Relaxed structures: In0.25Ga0.75As/MgS on GaAs(110)

Each layer is strained to the substrate's lattice, and an alloy is one quasirandom cell.

A superlattice of the two layers (As32Ga24In8Mg32S32), relaxed in r2SCAN:
128
Lattice="7.9917 0 0 0 11.302 0 0 0 32.4434" pbc="T T T"
As 1.998 4.41 0.929
As 5.996 4.367 0.898
As 2.093 9.908 0.867
As 5.895 9.816 1.047
Ga 4.01 0.003 1.103
In 7.971 0.017 1.074
Ga 4.017 5.737 1.087
Ga 7.974 5.74 1.095
As 3.993 1.384 3.109
In 2.023 3.044 3.129
In 5.968 3.04 3.121
As 4.077 7.114 3.127
As 7.908 7.134 3.121
In 2.008 8.656 3.124
As 0.001 1.472 3.197
Ga 5.98 8.617 3.168
Ga 4.011 0.141 5.219
Ga 7.973 0.146 5.225
Ga 4.005 5.848 5.218
Ga 7.979 5.842 5.22
As 5.993 10.007 5.218
As 2.01 4.479 5.285
As 5.979 4.461 5.289
As 1.995 10.088 5.296
As 7.981 1.663 7.144
As 4.012 1.578 7.228
Ga 2.017 3.018 7.235
Ga 5.977 3.022 7.234
As 3.995 7.233 7.223
As 7.991 7.252 7.23
Ga 2.009 8.625 7.236
Ga 5.981 8.623 7.242
Ga 4.016 0.129 9.229
As 5.993 4.432 9.213
As 1.996 4.455 9.22
Ga 4.008 5.835 9.242
Ga 7.977 5.839 9.236
As 2.083 10.003 9.214
In 7.968 0.162 9.26
As 5.907 9.919 9.305
As 3.994 1.382 11.323
As 7.906 7.119 11.338
In 2.024 3.035 11.405
In 5.966 3.035 11.417
As 4.076 7.082 11.369
In 2.012 8.628 11.414
Ga 5.972 8.59 11.382
As 0 1.473 11.479
Ga 4.014 0.156 13.428
As 5.99 10.012 13.422
Ga 7.965 0.156 13.499
Ga 4.006 5.871 13.492
Ga 7.976 5.874 13.452
As 2 4.497 13.555
As 5.988 4.474 13.584
As 1.995 10.103 13.562
As 4.003 1.528 15.445
Ga 1.994 2.902 15.399
Ga 5.994 2.909 15.436
Ga 1.996 8.572 15.441
Ga 5.993 8.565 15.39
As 7.982 1.528 15.504
As 3.994 7.208 15.509
As 7.991 7.2 15.487
S 5.992 9.795 17.445
S 1.998 4.115 17.464
S 5.991 4.129 17.487
Mg 0.002 5.548 17.478
Mg 3.991 5.548 17.487
S 1.997 9.791 17.491
Mg 0 11.21 17.504
Mg 3.994 11.217 17.469
Mg 5.992 8.328 19.433
S 3.996 1.274 19.498
S 7.991 1.279 19.516
Mg 1.998 2.671 19.457
Mg 5.992 2.67 19.465
S 3.997 6.927 19.5
S 7.99 6.926 19.495
Mg 1.998 8.321 19.46
S 1.999 4.098 21.444
S 5.993 4.098 21.448
S 1.999 9.744 21.447
S 5.993 9.74 21.436
Mg 3.997 5.504 21.477
Mg 7.991 5.505 21.476
Mg 7.991 11.147 21.48
Mg 3.997 11.151 21.477
Mg 2 2.681 23.437
Mg 5.993 2.679 23.436
Mg 1.999 8.326 23.435
Mg 5.994 8.33 23.437
S 0 1.273 23.454
S 3.997 1.268 23.466
S 0 6.921 23.465
S 3.997 6.922 23.461
S 2.001 4.098 25.427
S 5.994 4.099 25.42
S 2 9.748 25.417
S 5.995 9.743 25.431
Mg 0.001 11.15 25.433
Mg 0.001 5.507 25.46
Mg 3.998 5.508 25.452
Mg 3.998 11.155 25.462
S 0.002 1.265 27.416
Mg 2.001 2.669 27.405
Mg 5.995 2.667 27.393
S 3.998 6.928 27.443
Mg 1.999 8.329 27.397
Mg 5.997 8.334 27.427
S 3.999 1.258 27.468
S 0.002 6.92 27.461
S 5.992 4.108 29.349
S 2.007 4.098 29.375
Mg 3.998 5.492 29.423
S 2.001 9.756 29.366
S 5.996 9.754 29.415
Mg 0.004 11.154 29.409
Mg 0.004 5.491 29.456
Mg 3.998 11.155 29.482
S 0 1.371 31.331
Mg 2.015 8.318 31.331
Mg 2.024 2.739 31.4
Mg 5.983 2.738 31.356
S 4.002 6.912 31.428
Mg 5.98 8.336 31.401
S 4.014 1.287 31.503
S 7.99 6.946 31.454
